Relaxed structures: amorphous Ge45As17Se38

A learned potential made each cell by melting and quenching, and DFT then relaxed it at 0 K.

A cell of the glass, with its volume free (As16Ge44Se37), relaxed in r2SCAN+rVV10:
97
Lattice="13.6458 0 0 0 13.6458 0 0 0 13.6458" pbc="T T T"
Ge 0.129 9.038 0.192
Se 10.68 11.882 0.199
Se 5.159 6.013 0.34
Ge 10.743 7.273 0.333
Ge 0.472 11.457 0.666
As 2.917 11.376 0.839
Se 8.37 0.567 1.344
Se 1.031 4.272 1.417
As 9.09 5.73 1.368
As 6.31 2.035 1.468
Ge 4.655 0.141 1.624
Se 11.459 2.75 1.637
Ge 3.391 3.249 1.708
Se 12.266 8.262 1.904
Ge 8.733 9.595 1.964
As 6.18 9.748 2.212
Ge 5.024 7.46 2.337
As 2.614 8.024 2.37
Ge 11.126 12.238 2.481
Se 2.532 0.899 2.711
Ge 10.389 0.973 2.8
Ge 13.548 2.559 2.987
Se 13.409 11.738 2.953
Ge 5.169 11.906 3.148
Ge 1.871 5.782 3.203
As 8.627 7.322 3.215
As 6.541 6.142 3.737
Se 3.744 4.366 3.811
Se 9.589 10.987 3.805
Ge 10.358 4.053 4.339
As 3.179 11.237 4.418
Se 6.968 12.934 4.439
Se 10.093 1.635 5.017
Ge 2.412 13.552 4.952
Se 12.819 3.903 5.074
Ge 0.325 6.051 5.172
Se 11.178 7.989 5.152
Se 6.602 3.079 5.261
Se 0.106 0.088 5.564
As 3.562 7.264 5.584
Ge 6.009 7.224 5.937
As 6.395 9.706 5.87
Ge 6.046 0.852 5.983
Se 0.65 9.809 6.005
Ge 9.135 7.193 6.115
Ge 3.703 1.134 6.604
Ge 2.322 5.395 6.557
As 4.339 10.917 6.601
Se 9.816 4.837 6.839
Ge 12.952 7.881 6.826
Ge 2.7 9.098 6.936
Ge 7.604 3.945 7.223
Ge 3.246 3.344 7.578
Se 8.825 12.133 7.742
Ge 0.25 0.417 7.927
Se 6.309 5.849 7.963
Ge 7.167 0.182 8.073
Ge 7.552 10.108 8.053
Se 0.806 2.785 8.184
Se 11.627 0.074 8.447
Ge 9.296 8.284 8.368
Se 11.252 9.637 8.525
Ge 3.468 0.032 8.824
Ge 1.96 6.344 8.862
Se 7.865 2.305 8.969
Se 1.488 12.382 9.048
Se 13.241 5.695 9.169
Se 2.519 8.581 9.274
Se 5.843 10.455 9.716
Ge 5.575 12.8 9.674
Ge 4.576 3.587 9.779
Se 10.989 3.419 10.237
Ge 11.272 1.114 10.569
Se 3.218 1.654 10.593
Ge 0.499 3.683 10.621
Ge 9.574 7.247 10.593
Se 2.779 5.124 10.759
Ge 12.028 6.917 10.86
Ge 10.996 10.651 10.86
Se 9.228 0.022 11.173
Se 8.216 5.197 11.262
Se 13.022 9.097 11.457
Ge 5.434 13.483 12.047
As 7.183 8.477 12.086
Se 12.969 1.02 12.195
Ge 9.591 8.983 12.397
Ge 12.694 12.26 12.434
As 6.2 2.136 12.646
Ge 10.157 3.937 12.57
As 3.353 9.843 12.631
Ge 8.672 1.748 12.771
Se 12.422 5.793 12.899
Se 6.862 11.963 13.227
As 3.284 13.508 13.236
Ge 7.427 6.421 13.312
Ge 5.723 9.874 13.438
As 2.256 7.77 13.551

A cell of the glass, with its volume free (As18Ge46Se39), relaxed in r2SCAN+rVV10:
103
Lattice="13.8653 0 0 0 13.8653 0 0 0 13.8653" pbc="T T T"
As 0.871 0.748 0.147
Ge 8.945 13.477 0.148
Ge 4.777 2.949 0.182
Ge 12.549 5.76 0.163
Ge 7.174 6.122 0.366
Ge 4.629 0.479 0.53
Se 11.291 3.733 0.507
Se 7.077 3.482 0.981
Ge 0.578 3.051 1.143
Se 9.097 10.488 1.176
Se 2.944 4.075 1.449
As 12.849 13.832 1.545
As 5.713 9.408 1.604
As 6.717 13.307 1.632
Ge 2.55 13.837 1.721
As 2.349 11.413 1.906
Se 8.929 6.767 1.979
Ge 3.965 7.704 2.012
Ge 0.363 8.322 2.087
Se 13.096 6.22 2.416
Ge 7.936 8.868 2.536
Ge 4.957 11.558 2.522
Ge 0.031 11.835 2.703
As 12.411 9.833 2.809
Se 10.351 1.466 2.896
Se 5.455 6.12 3.071
As 9.431 3.637 3.428
Se 2.27 8.226 3.542
Se 4.925 2.518 3.633
Se 0.399 2.726 3.608
Ge 6.633 0.755 3.732
Ge 1.769 0.805 3.949
Se 9.393 11.919 4.561
Ge 8.52 9.742 4.841
Se 0.528 12.853 4.835
As 4.663 11.207 4.936
Ge 11.78 1.764 4.993
Ge 8.063 2.34 5.013
Se 11.156 4.205 4.967
Ge 12.338 9.015 5.136
Ge 3.814 1.231 5.368
Ge 4.816 5.744 5.377
Se 10.129 8.112 5.525
As 5.544 13.346 5.538
Se 2.621 4.995 5.632
Se 13.561 7.021 5.645
Ge 6.238 3.691 6.19
Ge 6.376 9.883 6.17
Se 9.55 1.386 6.644
Ge 4.877 7.903 6.633
Se 12.901 10.747 6.636
Se 2.831 9.271 6.683
Ge 8.587 12.931 6.791
Se 4.564 2.41 7.37
As 9.27 5.552 7.483
Ge 1.198 7.556 7.465
Se 13.135 4.005 7.804
Se 13.636 0.187 7.869
Ge 2.415 5.347 8.141
Ge 6.214 13.323 8.21
Se 7.543 4.003 8.367
Ge 13.559 9.296 8.387
Se 6.345 10.741 8.427
Se 10.222 11.934 8.363
Se 3.494 12.915 8.415
Se 8.229 7.447 8.569
Se 4.485 6.91 8.795
Ge 11.219 4.868 9.095
Ge 3.66 10.456 9.086
Ge 13.824 2.165 9.178
Se 11.455 8.732 9.257
Ge 6.691 5.991 9.851
Se 0.879 10.592 10.028
Ge 0.248 12.911 9.953
Se 2.197 2.364 10.066
As 9.788 13.494 10.088
As 10.46 2.851 10.265
Ge 2.517 0.023 10.474
Ge 11.992 6.799 10.503
Se 0.512 6.583 10.725
Ge 6.346 13.405 10.82
As 8.757 9.996 11.039
As 12.041 13.57 11.245
Se 6.738 1.916 11.284
As 12.57 2.129 11.285
Se 6.878 8.701 11.845
Ge 8.352 12.359 11.834
Se 4.395 4.237 12.064
Se 8.886 5.89 12.231
Ge 4.291 13.305 12.175
Se 3.855 10.936 12.336
As 0.354 4.8 12.432
Ge 9.833 3.676 12.487
Ge 10.943 7.16 12.754
Ge 10.103 9.506 13.061
Se 12.146 10.714 13.073
Ge 8.222 1.965 13.174
Ge 2.619 5.336 13.279
Ge 6.334 10.592 13.296
Ge 1.521 11.118 13.42
As 3.22 7.681 13.504
As 0.956 8.597 13.601
Ge 11.452 12.997 13.586

A cell of the glass, with its volume free (As16Ge44Se37), relaxed in r2SCAN+rVV10:
97
Lattice="13.6103 0 0 0 13.6103 0 0 0 13.6103" pbc="T T T"
Se 12.774 13.199 0.07
Ge 4.902 10.497 0.338
Se 1.748 3.228 0.632
Ge 3.841 4.732 0.643
Ge 1.992 8.877 0.737
Ge 8.568 11.309 0.767
Ge 4.553 1.077 0.939
Se 5.748 3.144 0.944
Se 11.871 4.39 1.099
Se 7.306 8.152 1.127
Se 10.899 8.27 1.276
Se 2.607 11.252 1.451
Ge 2.261 1.13 1.89
Ge 5.327 6.687 1.981
As 1.018 7.117 2.201
Ge 6.632 10.377 2.284
Ge 12.185 12.455 2.317
As 9.784 12.772 2.385
Se 6.032 13.479 2.442
Se 8.749 2.486 2.716
Ge 9.082 7.775 2.718
Ge 12.554 8.25 2.963
As 13.241 0.934 3.128
Ge 10.598 3.947 3.06
Se 4.448 8.509 3.476
Ge 12.989 10.523 3.793
As 3.309 2.343 3.898
Se 6.457 5.303 3.88
Ge 2.184 8.102 4.125
Ge 9.871 5.978 4.223
Ge 9.541 11.397 4.386
Ge 5.058 0.74 4.515
Ge 11.944 2.513 4.518
Se 8.469 9.261 4.482
Ge 7.786 3.347 4.714
Ge 4.108 4.816 4.673
As 1.714 10.469 4.664
Se 11.903 7.026 4.912
As 0.703 13.496 5.032
Se 0.145 3.881 5.25
Ge 1.592 2.045 5.669
As 11.504 10.813 5.725
Se 8.003 12.659 5.677
Se 4.219 12.582 5.81
As 10.524 1.107 5.948
Se 2.061 6.702 6.048
As 6.496 1.88 6.152
Ge 8.767 5.049 6.24
Ge 6.162 11.076 6.161
Ge 12.276 13.067 6.346
Ge 5.859 8.203 6.627
As 5.073 3.828 6.836
As 1.287 9.932 7.054
Ge 3.336 8.408 7.272
Se 10.739 4.542 7.542
Ge 6.642 5.737 7.495
Se 2.077 1.961 7.952
As 1.901 12.169 8.035
Ge 10.686 2.2 8.117
Ge 2.939 4.255 8.319
Se 9.112 8.868 8.466
Ge 9.057 11.364 8.519
Se 6.484 11.472 8.68
Ge 13.128 12.84 8.66
Ge 6.74 8.983 8.906
Se 0.282 5.383 9.006
Se 8.767 1.508 9.357
Se 3.479 7.539 9.504
Se 7.535 4.972 9.612
Se 12.178 10.855 9.702
As 12.451 1.403 9.754
As 2.683 11.01 10.039
Ge 1.221 7.229 10.201
Se 4.901 1.519 10.438
Ge 0.572 9.693 10.373
Ge 3.277 3.323 10.677
Ge 10.359 0.611 10.94
Ge 8.643 6.897 10.895
Se 11.184 4.679 10.992
Ge 9.257 11.938 11.087
Se 6.62 8.398 11.223
Ge 13.557 4.451 11.258
As 2.026 13.064 11.3
As 5.585 11.637 11.823
Se 4.553 5.075 11.876
Ge 1.234 2.361 11.954
Ge 6.654 3.555 11.993
Ge 4.28 0.051 12.231
Se 0.978 6.382 12.413
Se 10.102 10.425 12.74
Se 7.487 12.918 12.686
Se 0.165 9.7 12.888
Ge 10.232 3.987 13.028
Se 3.913 8.422 13.047
Se 9.875 1.624 13.11
Se 8.259 5.33 13.223
Ge 1.079 11.955 13.241

A cell of the glass, with its volume free (As18Ge46Se39), relaxed in r2SCAN+rVV10:
103
Lattice="13.8604 0 0 0 13.8604 0 0 0 13.8604" pbc="T T T"
Ge 0.416 9.971 0.09
Se 0.742 12.383 0.271
Ge 2.512 3.894 0.535
As 3.445 8.904 1.13
Se 5.631 7.823 1.336
Ge 6.911 10.096 1.545
Se 11.307 2.151 1.728
Se 9.383 5.226 1.705
Se 9.454 9.728 1.734
Se 7.528 13.845 1.825
Ge 8.739 2.321 1.947
As 2.019 7.084 1.993
Ge 5.515 1.417 2.07
As 5.85 3.9 2.23
Ge 11.316 6.496 2.278
As 3.848 12.542 2.396
Se 12.948 9.785 2.632
Ge 1.355 12.737 2.566
Se 0.939 1.247 2.72
As 3.451 3.792 2.899
As 13.285 5.136 3.061
Ge 3.806 10.25 3.227
Se 11.746 13.182 3.522
Ge 0.66 8.289 3.633
Ge 10.523 8.533 3.675
Ge 11.835 3.293 3.815
As 3.447 6.136 3.787
Se 8.167 7.251 3.947
Se 6.141 10.287 4.005
As 4.659 0.277 4.127
Ge 7.254 0.493 4.364
Ge 13.158 1.189 4.412
Ge 13.768 11.525 4.385
As 9.611 3.566 4.856
Se 2.176 9.684 4.923
As 13.343 6.625 5.068
Se 8.252 12.167 5.159
Ge 10.513 12.643 5.499
Ge 1.735 5.802 5.629
Ge 8.786 5.763 5.716
Ge 7.074 8.641 5.716
As 6.549 4.79 6.041
Se 1.876 3.492 6.073
Se 0.399 0.138 6.26
Se 11.468 10.667 6.444
Ge 9.315 9.435 6.894
Se 5.994 1.318 7.076
As 10.681 0.566 7.184
Ge 9.963 2.966 7.232
Se 5.793 11.441 7.343
Se 4.421 8.041 7.361
Ge 7.522 3.097 7.534
Se 0.591 8.942 7.611
As 9.771 7.014 7.674
Ge 2.205 7.166 7.659
Ge 5.875 6.2 7.944
Ge 0.449 3.051 8.021
Ge 12.981 0.818 8.27
Ge 6.89 13.34 8.288
Se 2.347 12.453 8.433
Se 12.962 5.089 8.535
Ge 9.341 13.067 8.746
As 7.734 7.425 9.034
Ge 9.559 10.571 9.152
Ge 4.383 11.561 9.254
Ge 11.3 3.44 9.532
Se 4.95 4.589 9.506
As 12.663 12.332 9.702
Se 2.119 2.468 9.763
Se 2.291 6.226 9.822
As 6.989 3.45 9.908
Ge 13.753 8.775 9.869
Se 5.513 13.464 10.343
Ge 11.756 10.151 10.407
Ge 8.133 5.519 10.542
Ge 1.129 12.369 10.491
Ge 0.023 6.365 10.574
Se 9.447 0.583 10.676
Se 7.757 10.399 10.72
Se 10.463 5.394 10.834
Ge 3.939 9.964 11.107
Se 4.888 7.829 11.198
Ge 1.216 0.971 11.367
As 1.469 10.106 11.434
Ge 11.581 13.591 11.521
Se 12.882 1.674 12.065
Ge 7.077 12.367 12.111
Ge 6.389 2.102 12.385
Se 7.456 6.018 12.826
Ge 6.575 8.553 12.825
Ge 11.862 10.242 12.894
Se 4.949 11.087 12.945
Se 3.748 5.296 12.98
Ge 0.482 6.645 13.19
Se 8.766 2.269 13.294
Ge 9.978 8.64 13.291
Se 10.839 12.372 13.384
Ge 5.827 4.259 13.543
Se 2.553 1.516 13.63
As 4.789 0.555 13.788
Ge 10.658 4.021 13.77
Se 0.257 4.267 13.756
Se 11.876 6.909 13.776

A cell of the glass, with its volume free (As16Ge44Se37), relaxed in r2SCAN+rVV10:
97
Lattice="13.6511 0 0 0 13.6511 0 0 0 13.6511" pbc="T T T"
Se 4.549 7.344 0.117
Ge 8.234 4.545 0.364
As 7.235 2.251 0.536
Ge 12.14 3.117 0.626
Ge 10.362 0.152 1.135
Ge 10.389 11.29 1.245
Se 4.32 0.231 1.259
As 10.397 4.706 1.483
Se 12.687 10.376 1.649
Ge 11.996 7.978 1.726
Ge 5.215 9.237 1.68
As 5.403 3.312 1.796
As 0.465 6.776 2.026
Se 12.339 1.117 2.054
Se 3.076 10.328 2.078
Se 2.3 3.901 2.173
Ge 8.58 1.367 2.329
Ge 13.601 4.323 2.333
As 6.821 5.323 2.323
Ge 5.361 7.245 3.239
Se 9.009 10.869 3.155
Ge 9.467 3.409 3.369
Se 6.933 0.202 3.7
Se 10.77 7.678 3.804
Se 0.553 12.571 3.923
As 3.184 1.203 4.131
Ge 5.446 2.281 4.054
Ge 12.861 10.636 4.102
As 8.036 5.064 4.428
Se 13.328 3.558 4.684
Se 4.168 5.653 4.722
Ge 10.512 9.906 4.757
Se 10.726 0.104 4.866
Ge 11.181 2.534 4.878
Se 0.84 8.968 4.852
Se 6.665 8.383 4.961
As 4.058 12.984 5.548
Ge 8.488 0.135 5.658
Ge 6.205 3.95 5.841
Ge 13.281 6.904 5.894
Ge 1.687 12.504 6.039
As 2.514 2.448 6.203
Ge 4.949 7.333 6.311
Se 7.956 2.1 6.926
Ge 1.655 10.168 6.882
Se 7.843 11.878 6.918
As 0.723 0.868 7.052
Ge 10.269 2.874 7.165
As 4.378 1.121 7.285
Ge 9.917 10.071 7.345
Se 1.779 6.448 7.426
Se 10.123 5.204 7.498
Se 11.917 8.047 7.663
Ge 7.738 7.996 7.785
Ge 3.3 8.469 7.784
Se 11.85 11.838 7.794
Se 6.14 6.122 8.023
Ge 13.271 9.912 8.298
Ge 2.467 0.556 8.723
Se 6.124 9.734 8.68
Se 0.26 3.561 8.991
Ge 6.851 13.176 8.958
Se 10.646 1.619 9.128
Se 2.404 12.004 9.557
Ge 9.49 5.242 9.803
Ge 1.459 5.883 9.879
Se 3.635 4.349 9.956
Se 8.983 7.591 10.077
Ge 2.087 2.513 10.224
Ge 4.763 12.205 10.247
Se 7.683 3.82 10.298
Ge 12.041 12.081 10.418
Ge 12.146 2.875 10.518
Se 3.015 8.091 10.467
Se 13.197 9.83 10.644
As 9.813 10.791 10.557
Ge 5.312 8.91 10.783
Se 8.234 12.561 10.873
Se 11.316 5.01 11.264
As 4.896 0.787 11.399
Ge 7.133 7.514 11.688
Ge 6.757 5.12 12.104
Ge 4.559 3.722 12.332
As 5.06 10.829 12.298
Ge 12.601 1.276 12.421
As 1.469 2.442 12.61
Se 10.003 1.171 12.699
Ge 2.481 8.097 12.846
Ge 9.857 9.852 12.879
Ge 3.015 0.502 12.967
Se 1.351 12.395 13.021
Se 11.338 7.957 13.071
As 0.716 6.389 13.226
Ge 2.814 10.533 13.374
Ge 6.272 13.526 13.37
Ge 2.514 4.613 13.524
Se 7.789 8.87 13.563

A cell of the glass, with its volume free (As18Ge46Se39), relaxed in r2SCAN+rVV10:
103
Lattice="13.9483 0 0 0 13.9483 0 0 0 13.9483" pbc="T T T"
Ge 0.818 10.216 0.296
As 9.808 1.454 0.46
Ge 0.317 4.751 0.52
As 5.643 3.573 0.62
Se 5.032 12.797 0.733
Se 0.56 0.518 0.807
Se 13.944 7.155 0.861
Ge 5.947 9.219 1.039
Se 4.202 7.387 1.078
Se 8.43 5.76 1.228
Ge 10.682 5.007 1.442
Ge 12.974 12.689 1.392
Se 10.402 9.028 1.668
Se 3.868 2.616 1.87
Ge 11.79 7.14 2.022
Ge 10.854 13.86 2.128
Ge 8.238 8.057 2.156
Ge 4.871 0.453 2.631
Se 7.369 0.694 2.565
Se 0.426 11.15 2.666
Ge 0.2 1.753 2.813
As 1.001 4.098 2.761
Ge 2.623 12.697 3.187
Ge 7.557 3.868 3.326
Ge 11.061 3.749 3.541
Se 7.599 11.165 3.636
As 11.88 1.437 3.775
Se 4.57 8.802 3.875
Ge 9.395 12.748 3.875
Se 5.462 5.047 4.129
Ge 13.101 4.962 4.189
Se 12.559 7.267 4.273
Se 1.663 0.72 4.355
Se 8.331 7.681 4.704
Ge 7.188 1.737 4.791
Se 11.349 11.468 4.791
Ge 6.016 7.138 4.928
Se 9.35 4.348 5.019
Ge 2.616 4.809 5.432
Se 5.408 0.201 5.545
Se 2.709 11.963 5.57
Ge 8.932 0.253 5.829
Ge 7.991 10.033 5.753
Ge 3.897 9.962 5.852
Ge 12.718 13.364 5.974
Se 0.169 4.4 6.273
Se 2.055 8.722 6.738
Ge 10.382 10.514 6.83
Se 10.854 0.607 7.168
Ge 2.988 3.018 7.157
Ge 3.153 6.672 7.192
Ge 4.955 1.629 7.328
Se 12.649 9.442 7.283
Se 7.821 12.647 7.33
As 5.562 7.501 7.354
As 5.883 9.926 7.354
Se 6.84 3.092 7.591
Se 10.219 6.743 7.648
Se 1.114 1.648 7.737
Ge 13.325 11.755 8.048
Ge 13.879 6.025 8.446
Ge 9.831 12.146 8.713
As 1.828 11.734 8.863
Ge 11.948 7.849 9.103
As 10.918 3.592 9.209
Ge 2.17 0.219 9.333
Se 4.569 0.437 9.355
As 3.431 4.026 9.425
Ge 5.904 4.299 9.41
As 2.397 6.241 9.469
Ge 6.634 6.644 9.458
As 8.517 10.04 9.519
Se 12.753 0.318 9.84
Ge 9.135 6.749 9.768
As 13.215 4.188 10.061
As 12.197 12.007 10.294
Se 8.897 0.438 10.62
Ge 10.944 1.672 10.737
As 10.176 8.749 10.775
Se 3.714 8.996 11.044
Ge 0.626 11.326 10.974
As 9.887 4.822 11.112
Se 0.047 8.975 11.122
Se 5.645 12.014 11.293
Se 6.919 3.569 11.426
Se 1.479 1.201 11.452
Ge 2.994 2.97 11.643
As 12.111 5.829 11.588
Ge 5.33 7.262 11.556
Ge 7.651 10.63 11.68
Ge 5.219 2.295 12.524
As 2.102 5.066 12.696
Ge 1.676 8.104 12.73
Se 7.157 8.463 12.789
Se 2.134 11.929 12.895
Ge 6.05 13.901 12.915
Ge 8.533 13.868 12.933
As 11.841 1.772 13.026
Ge 4.281 10.568 12.956
Se 9.032 11.579 13.387
Ge 12.035 4.216 13.458
Ge 4.454 5.618 13.464
Se 12.59 11.141 13.591
